Relaxed crystal structures

Zn2TiON2 (P21), relaxed in r2SCAN:
{"group": "P2_1", "cell": {"a": 5.652, "b": 5.224, "c": 5.585, "beta": 119.53}, "sites": [["Ti", "2a", 0.3299, 0.5, 0.3307], ["Zn", "2a", 0.3536, 0.0123, 0.0149], ["Zn", "2a", 0.0021, -0.0046, 0.3222], ["N", "2a", 0.3497, 0.8695, 0.3525], ["N", "2a", 0.3276, 0.3938, 0.0124], ["O", "2a", 0.0101, 0.3917, 0.3328]]}
